Relaxed structures: Pbcn V2C(111) on Fm-3m SrTe(100)

2 cells of V2C(111) on 4 of SrTe(100), with [10-1] along [001]; the film is strained by +2.6% and −2.7% in the plane and +0.4% along its normal. The learned potential PET-MAD placed the film on the substrate, for up to three pairs of terminations. DFT then relaxed up to 6 Å on each side of the interface, with the rest of the substrate held and the rest of the film rigid, and the same atoms of each slab alone.

The interface (32 C, 24 Sr, 24 Te and 64 V atoms), relaxed in r2SCAN+rVV10:
144
Lattice="4.723 4.723 0 -9.446 9.446 0 0 0 43.2" pbc="T T F"
Te 0.004 0.004 6.785
Te -4.719 4.727 6.785
Te 0.004 4.727 6.785
Te -4.719 9.45 6.785
Sr -2.355 2.364 6.911
Sr -7.078 7.087 6.911
Sr -2.355 7.087 6.911
Sr -7.078 11.81 6.911
Sr -4.716 4.728 10.127
Sr 0.007 4.728 10.127
Sr -9.439 9.45 10.127
Sr -4.716 9.45 10.127
Te -2.358 2.366 10.17
Te 2.365 2.366 10.17
Te -7.081 7.089 10.17
Te -2.358 7.089 10.17
Te 0 0 13.477
Sr -2.361 2.361 13.477
Sr 2.361 2.361 13.477
Te -4.723 4.723 13.477
Te 0 4.723 13.477
Sr -7.085 7.085 13.477
Sr -2.361 7.085 13.477
Te -4.723 9.446 13.477
Sr 0 0 16.817
Te -2.362 2.362 16.817
Te 2.361 2.361 16.817
Sr -4.723 4.723 16.817
Sr 0 4.723 16.817
Te -7.085 7.085 16.817
Te -2.361 7.085 16.817
Sr -4.723 9.446 16.817
Sr -2.364 2.445 20.149
Te 0.07 4.729 20.147
Sr -2.373 7.01 20.14
Te -4.755 9.333 20.105
Sr -7.049 11.763 20.086
Sr -2.504 11.807 20.1
Te -0.067 0.067 20.249
Te -0.099 9.459 20.166
Te -6.826 11.613 23.319
Sr 0.387 4.758 23.444
Sr -4.834 8.99 23.428
Te -2.921 11.816 23.413
Te -2.321 6.878 23.451
Sr -0.487 9.624 23.497
Te -2.443 2.837 23.581
Sr -0.084 0.5 23.915
V -5.019 11.897 25.434
V -2.55 4.936 25.47
V 0.38 7.426 25.974
C -4.374 4.8 26.071
V -6.959 7.127 26.062
C -5.436 8.353 26.101
V -6.702 9.978 26.073
C 1.651 5.899 26.176
C -6.73 11.957 26.311
V -1.618 2.506 26.428
V 0.189 4.702 26.54
V -4.266 6.809 26.745
V -3.975 9.574 26.673
C -0.318 1.006 26.782
V 2.873 4.45 26.806
C -2.711 8.064 26.879
C -3.921 11.617 27.009
C -1.671 4.519 27.085
V 1.025 2.359 27.245
V -1.312 9.425 27.197
V -8.586 8.915 27.444
V -1.563 6.575 27.533
V -3.412 4.311 27.928
V -5.631 11.44 27.978
V 1.136 6.371 28.245
V -5.903 8.713 28.223
V -2.982 11.252 28.724
V -0.724 4.114 28.77
V -0.84 1.258 28.898
V -3.206 8.394 28.914
C 0.586 2.601 29.182
C -0.581 6.153 29.215
C -7.649 8.532 29.161
C -1.745 9.712 29.157
V 2.113 3.877 29.311
V -4.935 6.244 29.318
V -0.586 8.163 29.745
V -7.648 10.513 29.718
C -3.762 4.684 29.891
C 2.151 5.862 29.883
C -4.937 8.232 29.888
C -6.126 11.793 29.899
V -2.336 6.04 30.137
V -4.679 13.134 30.124
V -4.857 10.238 30.332
V -2.524 3.134 30.352
V 0.421 5.668 30.834
V -6.67 8.043 30.824
V 0.175 2.955 31.138
V -2.187 10.04 31.138
V 3.09 5.505 31.604
V -3.995 7.867 31.604
V -4.17 4.981 31.828
V -6.532 12.065 31.828
C -1.566 2.777 32.066
C -2.738 6.319 32.065
C -3.928 9.862 32.066
C -5.1 13.403 32.065
V -1.22 7.581 32.253
V -8.305 9.943 32.253
V -1.533 4.772 32.636
V -3.894 11.856 32.636
C 1.173 2.49 32.782
C -0.006 6.037 32.783
C -7.091 8.398 32.783
C -1.188 9.574 32.782
V 1.435 7.361 33.056
V -5.65 9.722 33.056
V 1.24 4.491 33.227
V -5.845 6.852 33.227
V -0.565 2.331 33.729
V -2.927 9.415 33.729
V 3.956 4.282 33.999
V -3.129 6.643 33.999
V -0.251 9.191 34.51
V -7.335 11.552 34.51
V -0.446 6.29 34.723
V -7.531 8.652 34.723
C 2.203 4.147 34.903
C -4.882 6.508 34.903
C 0.936 7.655 35.087
C -6.149 10.017 35.087
V -2.263 4.2 35.183
V -4.625 11.284 35.183
V 2.253 6.161 35.331
V -4.831 8.523 35.331
V 0.415 4.012 35.716
V -1.947 11.097 35.716
C -1.034 2.725 35.813
C -2.114 6.19 35.826
C -3.395 9.809 35.813
C -4.475 13.275 35.826
V 0.23 1.185 35.896
V -2.132 8.269 35.896
V 3.196 3.764 36.458
V -3.889 6.126 36.458

The strained slab of Pbcn V2C(111) alone (32 C and 64 V atoms), relaxed in r2SCAN+rVV10:
96
Lattice="4.723 4.723 0 -9.446 9.446 0 0 0 24" pbc="T T F"
V -2.598 4.967 6.532
V -4.96 12.051 6.532
C -4.382 4.859 7.137
V 0.366 7.509 7.066
V -6.719 9.87 7.066
C -6.744 11.943 7.136
C 1.618 5.96 7.159
C -5.467 8.321 7.159
V 0.151 4.676 7.294
V -6.934 7.038 7.294
V -1.648 2.486 7.566
V -4.01 9.571 7.566
V 2.811 4.459 7.83
V -4.274 6.821 7.83
C -0.374 1.007 7.878
C -2.735 8.092 7.878
C -1.628 4.508 8.064
C -3.99 11.592 8.064
V 1.023 2.36 8.235
V -1.339 9.444 8.235
V -1.563 6.566 8.475
V -8.648 8.927 8.475
V -3.375 4.33 8.967
V -5.737 11.415 8.967
V 1.119 6.343 9.25
V -5.965 8.704 9.25
V -0.693 4.14 9.749
V -3.054 11.224 9.749
V -0.873 1.288 9.941
V -3.235 8.372 9.941
C 0.575 2.614 10.185
C -0.607 6.156 10.198
C -7.691 8.518 10.198
C -1.786 9.699 10.185
V 2.105 3.871 10.344
V -4.98 6.233 10.344
V -0.606 8.148 10.743
V -7.69 10.509 10.743
C -3.795 4.689 10.91
C 2.113 5.86 10.905
C -4.972 8.222 10.905
C -6.156 11.774 10.91
V -2.356 6.039 11.14
V -4.718 13.124 11.14
V -2.548 3.138 11.353
V -4.909 10.223 11.353
V 0.382 5.667 11.844
V -6.702 8.028 11.844
V 0.141 2.951 12.15
V -2.221 10.036 12.15
V 3.056 5.501 12.617
V -4.029 7.862 12.617
V -4.204 4.977 12.841
V -6.566 12.061 12.841
C -1.6 2.773 13.079
C -2.772 6.314 13.077
C -3.961 9.858 13.079
C -5.134 13.399 13.077
V -1.254 7.577 13.266
V -8.338 9.939 13.266
V -1.566 4.767 13.649
V -3.928 11.852 13.649
C 1.139 2.486 13.795
C -0.04 6.032 13.796
C -7.125 8.394 13.796
C -1.222 9.57 13.795
V 1.401 7.356 14.068
V -5.684 9.718 14.068
V 1.206 4.486 14.239
V -5.878 6.848 14.239
V -0.599 2.326 14.742
V -2.961 9.411 14.742
V 3.922 4.278 15.012
V -3.162 6.639 15.012
V 2.077 2.102 15.523
V -0.284 9.186 15.523
V -0.48 6.286 15.736
V -7.564 8.647 15.736
C 2.169 4.143 15.915
C -4.916 6.504 15.915
C 0.902 7.651 16.099
C -6.183 10.013 16.099
V -2.297 4.195 16.196
V -4.658 11.28 16.196
V 2.22 6.157 16.344
V -4.865 8.518 16.344
V 0.381 4.008 16.729
V -1.981 11.092 16.729
C -1.068 2.72 16.826
C -2.148 6.186 16.839
C -3.429 9.805 16.826
C -4.509 13.271 16.839
V 0.196 1.181 16.909
V -2.165 8.265 16.909
V 3.162 3.76 17.471
V -3.923 6.122 17.471

The interface (32 C, 24 Sr, 24 Te and 64 V atoms), relaxed in r2SCAN+rVV10:
144
Lattice="4.723 4.723 0 -9.446 9.446 0 0 0 43.2" pbc="T T F"
Te 0.004 0.004 6.926
Te -4.719 4.727 6.926
Te 0.004 4.727 6.926
Te -4.719 9.45 6.926
Sr -2.355 2.364 7.052
Sr -7.078 7.087 7.052
Sr -2.355 7.087 7.052
Sr -7.078 11.81 7.052
Te -2.358 2.366 10.31
Te 2.365 2.366 10.31
Sr -4.716 4.728 10.268
Sr 0.007 4.728 10.268
Te -7.081 7.089 10.31
Te -2.358 7.089 10.31
Sr -9.439 9.45 10.268
Sr -4.716 9.45 10.268
Te 0 0 13.618
Sr -2.361 2.361 13.618
Sr 2.361 2.361 13.618
Te -4.723 4.723 13.618
Te 0 4.723 13.618
Sr -7.085 7.085 13.618
Sr -2.361 7.085 13.618
Te -4.723 9.446 13.618
Sr 0 0 16.957
Te -2.362 2.362 16.957
Te 2.361 2.361 16.957
Sr -4.723 4.723 16.957
Sr 0 4.723 16.957
Te -7.085 7.085 16.957
Te -2.361 7.085 16.957
Sr -4.723 9.446 16.957
Te 0.093 4.709 20.136
Sr -2.286 7.079 20.201
Sr -2.328 2.428 20.25
Te -4.687 9.388 20.311
Sr -7.112 11.65 20.314
Sr -2.359 11.778 20.314
Te -4.687 4.77 20.358
Te -4.813 14.069 20.385
Sr 0.388 4.752 23.272
Te -2 7.06 23.401
Te -2.167 2.642 23.619
Sr -4.489 9.185 23.633
Te -7.263 11.429 23.664
Sr 4.216 4.597 23.866
Te -7.036 7.154 23.856
Sr -4.469 4.807 24.111
V -7.48 9.383 25.74
V -0.896 6.592 25.787
V -1.429 4.226 25.947
V -3.82 11.417 26.034
V 1.591 6.802 26.301
V -5.876 6.623 26.508
C -3.211 4.113 26.628
V 1.288 4.078 26.646
C 2.862 5.246 26.553
C -4.254 7.656 26.593
V -5.434 9.287 26.726
C -5.589 11.311 26.697
V -0.456 1.815 27.134
V -2.816 8.911 27.128
V -3.167 6.092 27.284
V -5.401 13.243 27.261
C -8.556 9.773 27.398
C -1.604 7.309 27.467
C -0.443 3.801 27.563
C -2.736 10.911 27.551
V -0.135 8.668 27.688
V -7.179 11.169 27.827
V -0.319 5.788 28.022
V -7.42 8.196 28.068
V -2.198 3.603 28.45
V -4.457 10.836 28.51
V 2.381 5.622 28.714
V -4.68 7.991 28.793
V -1.771 10.524 29.237
V 0.535 3.435 29.256
V 0.391 0.549 29.403
V -1.966 7.605 29.422
C 1.807 1.907 29.728
C 0.651 5.434 29.708
C -6.417 7.795 29.717
C -0.539 8.963 29.665
V -3.733 5.503 29.857
V -6.1 12.614 29.908
V 0.653 7.422 30.236
V -6.418 9.802 30.228
C -2.536 3.958 30.407
C 3.375 5.155 30.405
C -3.703 7.501 30.431
C -4.891 11.06 30.436
V -1.101 5.303 30.677
V -3.444 12.401 30.681
V -3.618 9.52 30.849
V -1.277 2.418 30.853
V 1.634 4.965 31.36
V -5.45 7.326 31.36
V 1.4 2.227 31.644
V -0.962 9.311 31.644
V 4.318 4.755 32.14
V -2.767 7.117 32.14
V -2.944 4.24 32.345
V -5.305 11.324 32.345
C -0.338 2.045 32.573
C -1.521 5.572 32.625
C -2.7 9.129 32.573
C -3.883 12.657 32.625
V -0.013 6.836 32.816
V -7.098 9.198 32.816
V -0.298 4.032 33.159
V -2.659 11.116 33.159
C 1.231 5.302 33.274
C -5.853 7.663 33.274
C 0.039 8.842 33.289
C -7.046 11.204 33.289
V 2.663 6.644 33.56
V -4.421 9.006 33.56
V 2.46 3.755 33.755
V -4.624 6.117 33.755
V 0.656 1.601 34.226
V -1.706 8.685 34.226
V -1.955 5.816 34.635
V -4.316 12.9 34.635
V -3.749 3.757 35.003
V -6.111 10.842 35.003
V 0.824 5.553 35.201
V -6.26 7.914 35.201
C -3.672 5.726 35.567
C 2.168 6.951 35.596
C -4.917 9.313 35.596
C -6.033 12.811 35.567
V -1.013 3.453 35.704
V -3.374 10.537 35.704
V 3.473 5.411 35.759
V -3.611 7.772 35.759
V 1.597 3.293 36.123
V -5.488 5.654 36.123
C -0.791 5.403 36.221
C -3.152 12.488 36.221
C 0.18 1.926 36.328
V -0.907 7.462 36.28
C -2.182 9.011 36.328
V -7.992 9.823 36.28

The strained slab of Pbcn V2C(111) alone (32 C and 64 V atoms), relaxed in r2SCAN+rVV10:
96
Lattice="4.723 4.723 0 -9.446 9.446 0 0 0 24" pbc="T T F"
V -0.659 6.692 6.752
V -7.743 9.053 6.752
V -1.349 4.271 6.905
V -3.711 11.355 6.905
C -3.146 4.143 7.539
V 1.625 6.823 7.46
V -5.46 9.185 7.461
C -5.507 11.227 7.539
V 1.322 4.058 7.595
C 2.854 5.248 7.561
V -5.762 6.42 7.595
C -4.231 7.609 7.561
V -0.457 1.802 8.049
V -2.818 8.886 8.049
V -3.067 6.092 8.195
V -5.429 13.176 8.195
C -1.541 7.362 8.375
C -8.626 9.723 8.374
C -0.385 3.795 8.498
C -2.746 10.879 8.497
V -0.084 8.715 8.634
V -7.168 11.077 8.634
V -0.3 5.802 8.962
V -7.385 8.164 8.962
V -2.122 3.65 9.404
V -4.483 10.735 9.404
V 2.391 5.619 9.691
V -4.693 7.98 9.691
V 0.591 3.421 10.181
V -1.77 10.506 10.181
V 0.415 0.522 10.34
V -1.946 7.606 10.34
C 1.843 1.874 10.6
C 0.675 5.425 10.648
C -6.41 7.786 10.648
C -0.518 8.958 10.6
V -3.716 5.502 10.79
V -6.078 12.586 10.79
V 0.68 7.421 11.162
V -6.405 9.783 11.162
C -2.512 3.956 11.342
C 3.397 5.132 11.344
C -3.687 7.493 11.344
C -4.874 11.041 11.342
V -1.078 5.3 11.604
V -3.439 12.384 11.604
V -1.25 2.412 11.776
V -3.611 9.497 11.776
V 1.655 4.95 12.283
V -5.429 7.312 12.283
V 1.421 2.213 12.567
V -0.94 9.297 12.567
V 4.339 4.741 13.063
V -2.745 7.102 13.063
V -2.922 4.226 13.268
V -5.284 11.31 13.268
C -0.317 2.031 13.496
C -1.5 5.558 13.548
C -2.678 9.115 13.496
C -3.861 12.643 13.548
V 0.008 6.822 13.739
V -7.076 9.184 13.739
V -0.276 4.017 14.082
V -2.638 11.102 14.082
C 1.253 5.287 14.197
C -5.832 7.649 14.197
C 0.06 8.828 14.212
C -7.024 11.189 14.212
V 2.685 6.63 14.483
V -4.4 8.992 14.483
V 2.482 3.741 14.678
V -4.603 6.103 14.678
V 0.677 1.587 15.149
V -1.685 8.671 15.149
V -1.934 5.801 15.558
V -4.295 12.886 15.558
V -3.728 3.743 15.926
V -6.089 10.828 15.926
V 0.846 5.538 16.124
V -6.239 7.9 16.124
C -3.65 5.712 16.49
C 2.189 6.937 16.519
C -4.895 9.299 16.519
C -6.012 12.796 16.49
V -0.991 3.439 16.627
V -3.353 10.523 16.627
V 3.495 5.397 16.682
V -3.59 7.758 16.682
V 1.618 3.279 17.047
V -5.466 5.64 17.047
C -0.769 5.389 17.144
C -3.131 12.474 17.144
V -0.886 7.447 17.203
V -7.971 9.809 17.203
C 0.201 1.912 17.251
C -2.161 8.996 17.251

The interface (32 C, 24 Sr, 24 Te and 64 V atoms), relaxed in r2SCAN+rVV10:
144
Lattice="4.723 4.723 0 -9.446 9.446 0 0 0 43.2" pbc="T T F"
Te 0.004 0.004 6.848
Te -4.719 4.727 6.848
Te 0.004 4.727 6.848
Te -4.719 9.45 6.848
Sr -2.355 2.364 6.974
Sr -7.078 7.087 6.974
Sr -2.355 7.087 6.974
Sr -7.078 11.81 6.974
Te -2.358 2.366 10.232
Te 2.365 2.366 10.232
Sr -4.716 4.728 10.189
Sr 0.007 4.728 10.189
Te -7.081 7.089 10.232
Te -2.358 7.089 10.232
Sr -9.439 9.45 10.189
Sr -4.716 9.45 10.189
Te 0 0 13.539
Sr -2.361 2.361 13.539
Sr 2.361 2.361 13.539
Te -4.723 4.723 13.539
Te 0 4.723 13.539
Sr -7.085 7.085 13.539
Sr -2.361 7.085 13.539
Te -4.723 9.446 13.539
Sr 0 0 16.879
Te -2.362 2.362 16.879
Te 2.361 2.361 16.879
Sr -4.723 4.723 16.879
Sr 0 4.723 16.879
Te -7.085 7.085 16.879
Te -2.361 7.085 16.879
Sr -4.723 9.446 16.879
Sr 2.37 7.057 20.14
Te -4.831 9.445 20.098
Sr 2.303 2.48 20.248
Te -0.056 4.752 20.249
Sr -2.403 7.069 20.188
Te 0.002 9.388 20.22
Sr -2.371 11.691 20.2
Te -9.369 9.423 20.265
Sr -5.024 9.439 23.238
Te 2.407 6.859 23.378
Te -2.627 7.167 23.46
Sr -9.107 9.387 23.643
Te -2.308 11.425 23.619
Te 2.289 2.772 23.704
Sr 0.149 9.209 23.67
Sr -0.247 4.968 23.788
V 2.62 5.25 25.795
V -1.86 3.185 25.853
V -4.39 7.544 25.875
V -4.037 10.572 25.91
C -0.528 1.663 25.968
C -1.941 5.176 25.965
C -2.972 8.889 25.997
C -4.256 12.561 26.053
V 0.91 2.952 26.319
V -1.771 7.34 26.395
V -1.477 10.191 26.358
C -0.187 8.542 26.5
C 0.912 5.001 26.587
C -6.111 7.447 26.748
V -8.872 9.659 26.746
C -7.297 10.853 26.724
V -3.584 5.26 26.928
V -5.92 12.247 27
V 0.992 6.972 27.157
V -6.075 9.38 27.239
V -0.771 4.904 27.532
V -3.115 12.004 27.643
V -1.056 2.13 28.004
V -3.373 9.219 28.008
V 1.888 4.622 28.427
V -5.172 7.008 28.506
V -0.668 8.84 28.593
V 1.69 1.788 28.718
C -3.934 5.459 28.894
C 1.939 6.635 28.886
C -5.102 9.024 28.928
C -6.299 12.566 28.922
V -2.394 6.732 29.033
V -4.784 13.833 29.124
V -2.742 3.933 29.413
V -5.098 11.024 29.444
C -1.21 5.186 29.558
C -2.368 8.719 29.631
C -3.565 12.281 29.611
C -0.064 1.664 29.654
V 0.216 6.532 29.849
V -6.854 8.908 29.866
V 0.032 3.671 30.082
V -2.313 10.733 30.072
V 2.924 6.166 30.572
V -4.104 8.527 30.581
V -4.372 5.829 30.845
V 2.703 3.479 30.858
V 0.91 1.272 31.34
V -1.452 8.357 31.34
V -1.624 5.484 31.536
V -3.986 12.569 31.536
C 0.979 3.266 31.8
C -0.189 6.811 31.793
C -7.274 9.173 31.793
C -1.382 10.35 31.8
V 1.332 8.063 31.984
V -5.752 10.425 31.984
V 1.017 5.259 32.36
V -6.067 7.621 32.36
C -3.37 5.343 32.48
C 2.543 6.523 32.53
C -4.542 8.884 32.53
C -5.731 12.427 32.48
V -0.739 3.124 32.81
V -3.101 10.209 32.81
V 3.785 4.976 32.955
V -3.299 7.338 32.955
V 1.998 2.824 33.46
V -5.086 5.186 33.46
V -0.559 7.079 33.743
V -7.644 9.44 33.743
V -2.372 4.979 34.159
V -4.734 12.063 34.159
V 2.119 6.755 34.494
V -4.966 9.116 34.494
C -2.308 6.98 34.628
C -4.669 14.065 34.628
C -1.179 3.391 34.786
C -3.54 10.475 34.786
V 0.12 1.873 35.041
V 0.355 4.663 34.984
V -6.73 7.025 34.984
V -2.241 8.957 35.041
V 3.058 4.343 35.533
V -4.026 6.704 35.533
C 1.538 3.143 35.569
C 0.448 6.629 35.572
C -6.636 8.99 35.572
C -0.824 10.227 35.569
V 0.405 8.665 35.664
V -6.68 11.027 35.664
V -1.348 6.492 36.232
V -8.433 8.853 36.232
V -1.994 4.173 36.398
V -4.356 11.257 36.398

The strained slab of Pbcn V2C(111) alone (32 C and 64 V atoms), relaxed in r2SCAN+rVV10:
96
Lattice="4.723 4.723 0 -9.446 9.446 0 0 0 24" pbc="T T F"
C -0.537 1.744 6.73
C -2.899 8.829 6.73
V -1.814 3.289 6.765
V -4.176 10.374 6.765
C -1.955 5.307 6.868
C -4.316 12.392 6.868
V 2.735 5.14 6.967
V -4.35 7.501 6.967
V 0.899 2.986 7.278
V -1.463 10.071 7.278
V -1.73 7.294 7.379
V -8.815 9.655 7.379
C 0.933 5.019 7.519
C -6.152 7.38 7.519
C -0.178 8.519 7.459
C -7.263 10.881 7.459
V -3.575 5.206 7.838
V -5.936 12.29 7.838
V 0.987 6.983 8.073
V -6.098 9.344 8.073
V -0.778 4.922 8.407
V -3.14 12.006 8.407
V -1.061 2.092 8.82
V -3.422 9.177 8.82
V 1.875 4.613 9.351
V -5.21 6.975 9.351
V 1.667 1.741 9.51
V -0.694 8.825 9.51
C -3.961 5.449 9.785
C 1.946 6.643 9.785
C -5.139 9.005 9.785
C -6.323 12.534 9.785
V -2.427 6.733 9.899
V -4.789 13.817 9.899
V -2.755 3.929 10.287
V -5.116 11.014 10.287
C -1.222 5.179 10.428
C -3.584 12.264 10.428
C -0.059 1.627 10.489
C -2.42 8.711 10.489
V 0.2 6.527 10.713
V -6.885 8.888 10.713
V 0.01 3.626 10.924
V -2.352 10.71 10.924
V 2.94 6.15 11.434
V -4.144 8.512 11.434
V 2.685 3.457 11.714
V -4.399 5.819 11.714
V 0.887 1.254 12.195
V -1.474 8.339 12.195
V -1.646 5.466 12.391
V -4.008 12.55 12.391
C -0.212 6.793 12.647
C -7.296 9.154 12.647
C 0.957 3.247 12.655
C -1.405 10.332 12.655
V 1.31 8.045 12.839
V -5.775 10.406 12.839
V 0.995 5.241 13.214
V -6.09 7.603 13.214
C -3.392 5.324 13.334
C -5.753 12.409 13.334
C 2.52 6.505 13.385
C -4.564 8.866 13.385
V -0.762 3.106 13.664
V -3.123 10.19 13.664
V 3.763 4.958 13.81
V -3.322 7.319 13.81
V 1.976 2.806 14.314
V -5.109 5.167 14.314
V -0.581 7.061 14.597
V -7.666 9.422 14.597
V -2.395 4.96 15.013
V -4.756 12.045 15.013
V 2.096 6.736 15.348
V -4.988 9.098 15.348
C -2.33 6.962 15.483
C -4.692 14.046 15.483
C -1.201 3.372 15.641
C -3.563 10.457 15.641
V 0.333 4.645 15.839
V -6.752 7.007 15.839
V 0.098 1.855 15.895
V -2.263 8.939 15.895
C 1.515 3.125 16.423
V 3.036 4.324 16.388
C 0.426 6.611 16.426
V -4.048 6.686 16.388
C -6.659 8.972 16.426
C -0.846 10.209 16.423
V 0.382 8.647 16.519
V -6.702 11.009 16.519
V -1.371 6.474 17.086
V -8.455 8.835 17.086
V -2.016 4.155 17.252
V -4.378 11.239 17.252
